Relaxed structures from a DFT study of OH adsorbed on Si0.5Ge0.5(100), with OH on each dimer's Si and H on its Ge, on alternate sides of the row

They can include metastable forms and reference structures, such as a clean host or a free molecule. Learned potentials proposed many of the starting structures, and made any amorphous part.

A slab (Ge28H25O5Si28, net moment 1 μB), relaxed in r2SCAN+rVV10 with the first 32 atoms held:
86
Lattice="11.0667 0 0 0 11.0667 0 0 0 28" pbc="T T F"
H 3.598 0.842 5.015
H 9.121 0.841 5.006
H 4.704 1.916 5.021
H 10.257 1.954 5.036
H 0.807 3.582 5.037
H 6.372 3.599 5.017
H 1.93 4.685 5.029
H 7.483 4.721 5.046
H 9.133 6.326 5.044
H 3.584 6.371 5
H 4.724 7.489 5.036
H 10.237 7.505 5.044
H 0.831 9.102 5.049
H 6.342 9.119 5.042
H 1.928 10.234 5.017
H 7.467 10.225 5.018
Ge 2.767 0 5.959
Ge 8.3 0 5.959
Si 0 2.767 5.959
Ge 5.533 2.767 5.959
Ge 2.767 5.533 5.959
Si 8.3 5.533 5.959
Si 0 8.3 5.959
Si 5.533 8.3 5.959
Si 1.383 1.383 7.343
Ge 6.917 1.383 7.343
Si 4.15 4.15 7.343
Ge 9.683 4.15 7.343
Si 1.383 6.917 7.343
Si 6.917 6.917 7.343
Ge 4.15 9.683 7.343
Ge 9.683 9.683 7.343
Si 2.729 2.79 8.675
Si 0.043 5.529 8.704
Ge 5.537 5.53 8.719
Ge 2.756 8.275 8.743
Si 8.277 8.296 8.687
Si 5.532 11.056 8.715
Ge 11.064 0.045 8.763
Ge 8.333 2.74 8.787
Ge 4.097 1.367 10.029
Ge 9.689 6.926 10.031
Si 1.355 4.118 10.095
Si 6.935 4.161 10.062
Si 1.398 9.7 10.058
Ge 6.918 9.68 10.121
Si 9.714 1.398 10.229
Ge 4.164 6.914 10.217
Ge 5.528 2.781 11.377
Si 8.282 5.548 11.362
Ge 0.016 8.374 11.436
Si 2.724 11.03 11.416
Si 0.042 2.778 11.558
Ge 2.728 5.449 11.572
Si 5.581 8.309 11.586
Ge 8.316 11.06 11.611
Si 1.424 1.317 12.847
Ge 9.628 4.227 12.847
Si 6.983 6.847 12.835
Si 4.149 9.759 12.808
Ge 6.831 1.439 12.933
Ge 1.288 6.916 12.919
Si 9.729 9.641 12.934
Ge 4.215 4.087 12.957
Si 5.01 0.444 14.122
Ge 3.26 2.178 14.147
Si 6.061 5.088 14.12
Ge 8.783 7.785 14.123
Si 11.021 0.062 14.226
Ge 7.759 3.335 14.151
Si 10.502 6.026 14.15
Ge 2.872 8.273 14.153
O 9.901 1.08 14.879
H 3.842 7.353 14.944
H 1.477 9.881 15.342
H 10.217 1.72 15.525
O 0.725 10.47 15.521
H 2.852 2.519 15.591
H 8.113 3.048 15.618
H 8.362 8.128 15.561
O 5.378 10.927 15.629
O 5.787 5.458 15.711
O 10.838 5.469 15.675
H 5.197 6.202 15.876
H 5.933 0.412 16.186
H 11.04 6.124 16.347

A slab (Ge28H25O5Si28, net moment 1 μB), relaxed in r2SCAN+rVV10 with the first 32 atoms held:
86
Lattice="11.0667 0 0 0 11.0667 0 0 0 28" pbc="T T F"
H 3.598 0.842 5.015
H 9.121 0.841 5.006
H 4.704 1.916 5.021
H 10.257 1.954 5.036
H 0.807 3.582 5.037
H 6.372 3.599 5.017
H 1.93 4.685 5.029
H 7.483 4.721 5.046
H 9.133 6.326 5.044
H 3.584 6.371 5
H 4.724 7.489 5.036
H 10.237 7.505 5.044
H 0.831 9.102 5.049
H 6.342 9.119 5.042
H 1.928 10.234 5.017
H 7.467 10.225 5.018
Ge 2.767 0 5.959
Ge 8.3 0 5.959
Si 0 2.767 5.959
Ge 5.533 2.767 5.959
Ge 2.767 5.533 5.959
Si 8.3 5.533 5.959
Si 0 8.3 5.959
Si 5.533 8.3 5.959
Si 1.383 1.383 7.343
Ge 6.917 1.383 7.343
Si 4.15 4.15 7.343
Ge 9.683 4.15 7.343
Si 1.383 6.917 7.343
Si 6.917 6.917 7.343
Ge 4.15 9.683 7.343
Ge 9.683 9.683 7.343
Si 2.741 2.802 8.673
Si 0.034 5.522 8.704
Ge 5.533 5.533 8.722
Ge 2.755 8.276 8.742
Si 8.265 8.286 8.687
Si 5.54 11.065 8.715
Ge 0 0.042 8.759
Ge 8.334 2.737 8.789
Ge 4.139 1.411 10.028
Ge 9.643 6.883 10.03
Si 1.377 4.139 10.093
Si 6.933 4.16 10.063
Si 1.396 9.698 10.057
Ge 6.896 9.659 10.124
Si 9.718 1.395 10.226
Ge 4.162 6.915 10.221
Ge 5.559 2.824 11.438
Si 8.238 5.514 11.416
Ge 11.048 8.326 11.376
Si 2.768 11.062 11.358
Si 0.071 2.773 11.531
Ge 2.712 5.482 11.595
Si 5.546 8.321 11.61
Ge 8.335 11.022 11.593
Si 1.449 1.299 12.809
Ge 9.684 4.222 12.835
Si 4.073 9.757 12.821
Ge 6.831 1.373 12.923
Si 6.961 6.873 12.86
Ge 1.293 6.982 12.925
Si 9.761 9.611 12.917
Ge 4.189 4.112 12.983
Si 4.984 0.414 14.117
Ge 3.255 2.169 14.141
Si 10.541 6.034 14.143
Ge 8.8 7.779 14.128
Ge 2.239 8.896 14.101
Si 0.484 10.611 14.064
Ge 8.386 2.706 14.217
Si 5.514 5.636 14.274
O 4.394 6.661 14.913
H 9.35 1.772 14.981
H 7.011 4.357 15.383
H 4.71 7.344 15.514
H 2.82 2.474 15.589
O 6.279 4.971 15.565
H 8.391 8.146 15.563
H 2.589 8.616 15.573
O 5.34 10.893 15.629
O 0.053 11.009 15.618
O 10.891 5.475 15.662
H 0.623 0.571 16.071
H 5.814 0.413 16.224
H 0.384 6.03 16.212

A slab (Ge28H25O5Si28, net moment 1 μB), relaxed in r2SCAN+rVV10 with the first 32 atoms held:
86
Lattice="11.0667 0 0 0 11.0667 0 0 0 28" pbc="T T F"
H 3.598 0.842 5.015
H 9.121 0.841 5.006
H 4.704 1.916 5.021
H 10.257 1.954 5.036
H 0.807 3.582 5.037
H 6.372 3.599 5.017
H 1.93 4.685 5.029
H 7.483 4.721 5.046
H 9.133 6.326 5.044
H 3.584 6.371 5
H 4.724 7.489 5.036
H 10.237 7.505 5.044
H 0.831 9.102 5.049
H 6.342 9.119 5.042
H 1.928 10.234 5.017
H 7.467 10.225 5.018
Ge 2.767 0 5.959
Ge 8.3 0 5.959
Si 0 2.767 5.959
Ge 5.533 2.767 5.959
Ge 2.767 5.533 5.959
Si 8.3 5.533 5.959
Si 0 8.3 5.959
Si 5.533 8.3 5.959
Si 1.383 1.383 7.343
Ge 6.917 1.383 7.343
Si 4.15 4.15 7.343
Ge 9.683 4.15 7.343
Si 1.383 6.917 7.343
Si 6.917 6.917 7.343
Ge 4.15 9.683 7.343
Ge 9.683 9.683 7.343
Si 2.74 2.802 8.673
Si 0.035 5.522 8.705
Ge 5.532 5.535 8.723
Ge 2.754 8.276 8.742
Si 8.265 8.286 8.688
Si 5.54 11.065 8.713
Ge 0.002 0.041 8.76
Ge 8.334 2.737 8.787
Ge 4.137 1.408 10.026
Ge 9.644 6.882 10.031
Si 1.376 4.138 10.095
Si 6.934 4.161 10.06
Si 1.399 9.699 10.061
Ge 6.895 9.659 10.122
Si 9.72 1.397 10.224
Ge 4.16 6.917 10.222
Ge 5.559 2.822 11.429
Si 8.238 5.512 11.417
Ge 11.051 8.325 11.377
Si 2.773 11.06 11.365
Si 0.07 2.773 11.534
Ge 2.715 5.48 11.597
Si 5.54 8.329 11.61
Ge 8.339 11.02 11.587
Si 1.448 1.297 12.81
Ge 9.691 4.231 12.841
Si 6.962 6.885 12.849
Si 4.077 9.758 12.837
Ge 6.828 1.369 12.912
Ge 1.301 6.985 12.928
Si 9.764 9.613 12.916
Ge 4.201 4.113 12.98
Si 4.987 0.423 14.124
Ge 3.256 2.173 14.134
Si 10.546 6.064 14.148
Ge 8.791 7.788 14.126
Ge 2.247 8.895 14.114
Si 0.488 10.606 14.067
Ge 8.389 2.697 14.203
Si 5.533 5.651 14.265
O 4.555 6.808 14.902
H 9.349 1.764 14.973
H 6.852 4.181 15.351
H 2.823 2.481 15.583
O 6.259 4.928 15.551
H 3.995 6.568 15.647
H 8.382 8.15 15.561
H 2.587 8.611 15.584
O 5.353 10.948 15.646
O 0.044 11.008 15.618
O 11.023 5.661 15.684
H 0.701 0.417 16.135
H 5.87 0.466 16.205
H 10.329 5.419 16.303

A slab (Ge28H25O5Si28, net moment 1 μB), relaxed in r2SCAN+rVV10 with the first 32 atoms held:
86
Lattice="11.0667 0 0 0 11.0667 0 0 0 28" pbc="T T F"
H 3.598 0.842 5.015
H 9.121 0.841 5.006
H 4.704 1.916 5.021
H 10.257 1.954 5.036
H 0.807 3.582 5.037
H 6.372 3.599 5.017
H 1.93 4.685 5.029
H 7.483 4.721 5.046
H 9.133 6.326 5.044
H 3.584 6.371 5
H 4.724 7.489 5.036
H 10.237 7.505 5.044
H 0.831 9.102 5.049
H 6.342 9.119 5.042
H 1.928 10.234 5.017
H 7.467 10.225 5.018
Ge 2.767 0 5.959
Ge 8.3 0 5.959
Si 0 2.767 5.959
Ge 5.533 2.767 5.959
Ge 2.767 5.533 5.959
Si 8.3 5.533 5.959
Si 0 8.3 5.959
Si 5.533 8.3 5.959
Si 1.383 1.383 7.343
Ge 6.917 1.383 7.343
Si 4.15 4.15 7.343
Ge 9.683 4.15 7.343
Si 1.383 6.917 7.343
Si 6.917 6.917 7.343
Ge 4.15 9.683 7.343
Ge 9.683 9.683 7.343
Si 2.722 2.809 8.676
Si 0.047 5.516 8.701
Ge 5.545 5.514 8.72
Ge 2.746 8.296 8.742
Si 8.256 8.305 8.69
Si 5.549 11.048 8.716
Ge 0.014 0.036 8.762
Ge 8.315 2.744 8.784
Ge 4.117 1.387 9.988
Ge 9.662 6.901 9.988
Si 1.364 4.131 10.13
Si 6.915 4.137 10.099
Si 1.418 9.721 10.1
Si 9.702 1.387 10.187
Ge 4.178 6.928 10.174
Ge 6.908 9.672 10.17
Si 2.809 0.022 11.418
Ge 5.513 2.729 11.431
Si 8.283 5.532 11.362
Ge 11.057 8.323 11.371
Si 11.063 2.759 11.531
Ge 8.35 0.007 11.62
Ge 2.738 5.529 11.566
Si 5.535 8.29 11.613
Si 1.394 1.304 12.803
Ge 9.632 4.215 12.85
Si 6.994 6.846 12.829
Ge 4.223 4.138 12.935
Ge 1.303 6.978 12.921
Si 9.764 9.606 12.906
Si 4.107 9.735 12.852
Ge 6.855 1.409 12.973
Si 6.06 5.113 14.13
Si 10.548 6.014 14.116
Ge 8.825 7.75 14.099
Ge 2.257 8.88 14.121
Si 0.474 10.593 14.08
Ge 2.655 2.78 14.186
Ge 7.77 3.334 14.173
Si 5.526 10.962 14.272
O 6.501 9.797 14.915
H 1.683 3.69 14.968
H 4.245 1.38 15.389
O 4.815 0.612 15.566
H 8.186 3.01 15.617
O 5.596 5.584 15.649
H 8.463 8.046 15.566
H 2.635 8.535 15.573
H 7.136 10.081 15.58
O 11.039 11.014 15.605
O 10.865 5.501 15.661
H 6.017 6.375 15.997
H 0.578 0.477 16.132
H 0.296 6.099 16.225

A slab (Ge28H25O5Si28, net moment 1 μB), relaxed in r2SCAN+rVV10 with the first 32 atoms held:
86
Lattice="11.0667 0 0 0 11.0667 0 0 0 28" pbc="T T F"
H 3.598 0.842 5.015
H 9.121 0.841 5.006
H 4.704 1.916 5.021
H 10.257 1.954 5.036
H 0.807 3.582 5.037
H 6.372 3.599 5.017
H 1.93 4.685 5.029
H 7.483 4.721 5.046
H 9.133 6.326 5.044
H 3.584 6.371 5
H 4.724 7.489 5.036
H 10.237 7.505 5.044
H 0.831 9.102 5.049
H 6.342 9.119 5.042
H 1.928 10.234 5.017
H 7.467 10.225 5.018
Ge 2.767 0 5.959
Ge 8.3 0 5.959
Si 0 2.767 5.959
Ge 5.533 2.767 5.959
Ge 2.767 5.533 5.959
Si 8.3 5.533 5.959
Si 0 8.3 5.959
Si 5.533 8.3 5.959
Si 1.383 1.383 7.343
Ge 6.917 1.383 7.343
Si 4.15 4.15 7.343
Ge 9.683 4.15 7.343
Si 1.383 6.917 7.343
Si 6.917 6.917 7.343
Ge 4.15 9.683 7.343
Ge 9.683 9.683 7.343
Si 2.723 2.808 8.674
Si 0.055 5.514 8.704
Ge 5.548 5.526 8.719
Ge 2.732 8.283 8.747
Si 8.255 8.307 8.687
Si 5.546 11.054 8.714
Ge 0.009 0.025 8.762
Ge 8.331 2.748 8.783
Ge 4.113 1.389 9.989
Ge 9.671 6.91 9.982
Si 1.372 4.131 10.136
Si 6.951 4.17 10.083
Si 1.369 9.677 10.109
Si 9.732 1.403 10.19
Ge 4.154 6.907 10.184
Ge 6.906 9.674 10.162
Ge 5.531 2.789 11.376
Si 8.334 5.548 11.375
Si 2.775 11.044 11.365
Ge 10.997 8.299 11.451
Ge 8.339 0.037 11.592
Si 0.045 2.744 11.557
Ge 2.742 5.5 11.606
Si 5.507 8.303 11.589
Si 1.472 1.29 12.818
Si 6.949 6.832 12.766
Si 4.094 9.757 12.835
Ge 6.83 1.434 12.915
Ge 9.659 4.196 12.852
Si 9.736 9.694 12.944
Ge 4.215 4.081 12.976
Ge 1.305 6.965 12.954
Si 5.038 0.42 14.125
Ge 3.293 2.134 14.149
Ge 7.777 3.312 14.146
Si 6.081 5.098 14.099
Ge 2.265 8.886 14.126
Si 0.504 10.626 14.099
Ge 8.391 8.132 14.189
Si 0.009 5.467 14.277
O 0.981 4.31 14.971
H 10.315 6.185 15.343
O 7.231 8.958 15.346
O 0.053 0.022 15.624
H 2.897 2.425 15.611
H 8.173 2.987 15.597
H 1.672 4.613 15.567
O 5.801 5.768 15.603
H 2.667 8.552 15.574
O 5.447 0.015 15.665
H 6.638 8.269 15.677
H 6.168 10.421 15.698
H 0.588 0.704 16.04
H 5.652 5.157 16.33

A slab (Ge28H25O5Si28, net moment 1 μB), relaxed in r2SCAN+rVV10 with the first 32 atoms held:
86
Lattice="11.0667 0 0 0 11.0667 0 0 0 28" pbc="T T F"
H 3.598 0.842 5.015
H 9.121 0.841 5.006
H 4.704 1.916 5.021
H 10.257 1.954 5.036
H 0.807 3.582 5.037
H 6.372 3.599 5.017
H 1.93 4.685 5.029
H 7.483 4.721 5.046
H 9.133 6.326 5.044
H 3.584 6.371 5
H 4.724 7.489 5.036
H 10.237 7.505 5.044
H 0.831 9.102 5.049
H 6.342 9.119 5.042
H 1.928 10.234 5.017
H 7.467 10.225 5.018
Ge 2.767 0 5.959
Ge 8.3 0 5.959
Si 0 2.767 5.959
Ge 5.533 2.767 5.959
Ge 2.767 5.533 5.959
Si 8.3 5.533 5.959
Si 0 8.3 5.959
Si 5.533 8.3 5.959
Si 1.383 1.383 7.343
Ge 6.917 1.383 7.343
Si 4.15 4.15 7.343
Ge 9.683 4.15 7.343
Si 1.383 6.917 7.343
Si 6.917 6.917 7.343
Ge 4.15 9.683 7.343
Ge 9.683 9.683 7.343
Si 2.722 2.812 8.672
Si 0.038 5.519 8.71
Ge 5.539 5.53 8.719
Ge 2.756 8.275 8.738
Si 8.262 8.291 8.694
Si 5.543 11.055 8.703
Ge 0.001 0.047 8.76
Ge 8.331 2.748 8.787
Ge 4.11 1.38 9.983
Ge 9.636 6.881 10.038
Si 1.363 4.134 10.122
Si 6.919 4.155 10.072
Si 1.398 9.696 10.05
Ge 6.916 9.684 10.14
Si 9.732 1.419 10.22
Ge 4.17 6.914 10.213
Ge 5.539 2.752 11.369
Si 8.234 5.497 11.432
Ge 11.061 8.324 11.364
Si 2.761 11.053 11.351
Ge 8.353 0.004 11.6
Si 0.046 2.786 11.575
Ge 2.717 5.503 11.603
Si 5.523 8.348 11.597
Si 1.444 1.291 12.793
Si 7.097 7.044 12.766
Si 4.074 9.772 12.827
Ge 6.832 1.396 12.92
Ge 4.19 4.039 12.912
Ge 9.627 4.219 12.913
Ge 1.289 6.983 12.934
Si 9.827 9.68 12.883
Si 5.01 0.42 14.104
Ge 3.262 2.132 14.109
Ge 8.9 7.876 14.09
Ge 2.255 8.892 14.113
Si 0.515 10.636 14.074
Ge 7.79 3.207 14.228
Si 10.534 6.054 14.15
O 6.228 6.302 14.195
Si 5.838 4.587 14.493
H 6.292 6.831 15.009
H 8.338 8.208 15.491
O 0.023 0.018 15.598
H 2.853 2.509 15.553
H 8.241 2.751 15.631
H 2.661 8.549 15.56
O 5.411 10.933 15.622
O 10.866 5.542 15.694
H 0.573 0.671 16.039
O 5.385 4.937 16.05
H 6.117 0.346 16.064
H 0.255 6.17 16.261
H 5.043 4.206 16.568

A slab (Ge28H24O4Si28), relaxed in r2SCAN+rVV10 with the first 32 atoms held:
84
Lattice="11.0667 0 0 0 11.0667 0 0 0 28" pbc="T T F"
H 3.598 0.842 5.015
H 9.121 0.841 5.006
H 4.704 1.916 5.021
H 10.257 1.954 5.036
H 0.807 3.582 5.037
H 6.372 3.599 5.017
H 1.93 4.685 5.029
H 7.483 4.721 5.046
H 9.133 6.326 5.044
H 3.584 6.371 5
H 4.724 7.489 5.036
H 10.237 7.505 5.044
H 0.831 9.102 5.049
H 6.342 9.119 5.042
H 1.928 10.234 5.017
H 7.467 10.225 5.018
Ge 2.767 0 5.959
Ge 8.3 0 5.959
Si 0 2.767 5.959
Ge 5.533 2.767 5.959
Ge 2.767 5.533 5.959
Si 8.3 5.533 5.959
Si 0 8.3 5.959
Si 5.533 8.3 5.959
Si 1.383 1.383 7.343
Ge 6.917 1.383 7.343
Si 4.15 4.15 7.343
Ge 9.683 4.15 7.343
Si 1.383 6.917 7.343
Si 6.917 6.917 7.343
Ge 4.15 9.683 7.343
Ge 9.683 9.683 7.343
Si 2.729 2.789 8.678
Si 0.048 5.527 8.71
Ge 5.531 5.536 8.721
Si 8.279 8.296 8.688
Si 5.53 11.051 8.711
Ge 0.001 0.043 8.755
Ge 8.326 2.748 8.78
Ge 2.762 8.267 8.75
Ge 4.1 1.364 10.031
Ge 9.69 6.927 10.039
Si 1.377 4.132 10.106
Si 6.935 4.168 10.06
Ge 6.884 9.646 10.114
Si 1.399 9.708 10.058
Si 9.714 1.4 10.204
Ge 4.163 6.903 10.237
Ge 5.523 2.79 11.372
Si 8.283 5.546 11.368
Si 2.771 10.981 11.425
Ge 8.267 0.022 11.544
Si 0.019 2.794 11.534
Ge 0.073 8.344 11.454
Ge 2.693 5.487 11.613
Si 5.55 8.317 11.62
Si 1.471 1.37 12.799
Si 6.969 6.834 12.84
Ge 6.814 1.437 12.923
Ge 9.649 4.248 12.858
Si 9.599 9.601 12.858
Si 4.076 9.657 12.902
Ge 4.207 4.09 12.953
Ge 1.418 7.03 13.029
Si 0.185 10.821 13.877
Si 5.011 0.386 14.099
Ge 7.789 3.313 14.15
Si 6.065 5.063 14.134
Si 10.591 6.049 14.128
Ge 8.789 7.737 14.131
Ge 3.296 2.159 14.159
H 4.02 7.223 14.592
Ge 2.891 8.328 14.58
O 0.609 10.288 15.333
H 8.377 8.158 15.548
H 1.47 9.803 15.482
H 2.831 2.489 15.586
H 8.19 2.953 15.591
O 5.406 10.931 15.621
O 5.789 5.425 15.723
O 10.886 5.499 15.663
H 5.17 6.151 15.87
H 5.805 0.502 16.22
H 0.301 6.093 16.245
